Relaxed point defects in Zr2Si (I4/mcm)

Each is one defect in a periodic cell, named by the atoms that it adds and removes. Nearby atoms may have rearranged, and its site needn't be the most stable one. Unless it was free, the lattice is the bulk crystal's, which may come from another functional.

Lu in place of one Zr atom (LuSi16Zr31), relaxed in r2SCAN:
48
Lattice="0 0 10.5958 6.6285 -6.6285 -5.2979 6.6285 6.6285 5.2979" pbc="T T T"
Zr 7.674 -4.363 -2.636
Si 3.318 -3.313 -1.322
Zr 5.59 -4.355 0.002
Zr 7.681 -2.264 0.002
Zr 4.366 -1.039 0.002
Zr 10.994 -1.044 0.002
Si 3.318 -3.313 1.326
Si 0.009 0.002 1.324
Si 6.631 0.01 1.328
Zr 7.674 -4.363 2.639
Zr 5.582 -2.271 2.639
Zr 8.912 -1.033 2.636
Zr 10.989 1.044 2.647
Zr 7.676 2.28 2.648
Zr 2.273 -1.044 2.651
Zr 4.365 1.048 2.651
Si 3.318 -3.308 3.978
Si 0.004 0.001 3.976
Si 6.627 0.023 3.951
Si 3.327 3.314 3.973
Zr 5.562 -4.383 5.3
Lu 7.666 -2.279 5.3
Zr 4.356 -1.033 5.3
Zr 10.996 -1.043 5.3
Zr 2.277 1.05 5.3
Zr 8.902 1.051 5.3
Zr 5.594 2.272 5.3
Zr 7.678 4.359 5.3
Si 3.318 -3.308 6.622
Si 0.004 0.001 6.624
Si 6.627 0.023 6.648
Si 3.327 3.314 6.627
Zr 2.273 -1.044 7.949
Zr 4.365 1.048 7.949
Zr 5.596 4.36 7.946
Zr 5.582 -2.271 7.96
Zr 8.912 -1.033 7.964
Zr 10.989 1.044 7.953
Zr 7.676 2.28 7.951
Si 3.339 3.31 9.249
Si 0.009 0.002 9.276
Si 6.631 0.01 9.272
Zr 2.284 1.039 10.598
Zr 8.901 1.049 10.598
Zr 5.588 2.278 10.598
Zr 7.676 4.362 10.598
Si 3.339 3.311 11.946
Zr 5.596 4.36 13.249

Lu in place of one Si atom (LuSi15Zr32), relaxed in r2SCAN:
48
Lattice="0 0 10.5958 6.6285 -6.6285 -5.2979 6.6285 6.6285 5.2979" pbc="T T T"
Zr 7.711 -4.292 -2.578
Si 3.325 -3.304 -1.324
Zr 10.92 -1.083 -0.071
Zr 5.586 -4.342 0.006
Zr 7.68 -2.263 0
Zr 4.363 -1.046 0.001
Si 3.321 -3.321 1.324
Lu 0 0 1.324
Si 6.628 0 1.324
Zr 7.671 -4.342 2.643
Zr 5.577 -2.263 2.649
Zr 8.894 -1.046 2.648
Zr 4.363 1.046 2.648
Zr 7.68 2.263 2.649
Zr 2.336 -1.083 2.72
Zr 10.92 1.083 2.72
Si 9.932 -3.304 3.973
Si 6.628 0 3.973
Si 3.325 3.304 3.973
Si 0 0 4.062
Zr 5.546 -4.292 5.227
Zr 7.711 4.292 5.227
Zr 7.675 -2.265 5.299
Zr 4.365 -1.052 5.298
Zr 10.97 -1.043 5.303
Zr 2.287 1.043 5.303
Zr 8.892 1.052 5.298
Zr 5.582 2.265 5.299
Si 3.308 -3.308 6.622
Si 0 0 6.622
Si 6.628 0 6.622
Si 3.308 3.308 6.622
Zr 5.582 -2.265 7.945
Zr 8.892 -1.052 7.947
Zr 2.287 -1.043 7.941
Zr 10.97 1.043 7.941
Zr 4.365 1.052 7.947
Zr 7.675 2.265 7.945
Zr 5.546 4.292 8.018
Si 0 0 9.183
Si 6.628 0 9.271
Si 9.932 3.304 9.271
Zr 2.336 1.083 10.525
Zr 8.894 1.046 10.597
Zr 5.577 2.263 10.596
Zr 7.671 4.342 10.601
Si 3.321 3.321 11.92
Zr 5.586 4.342 13.239
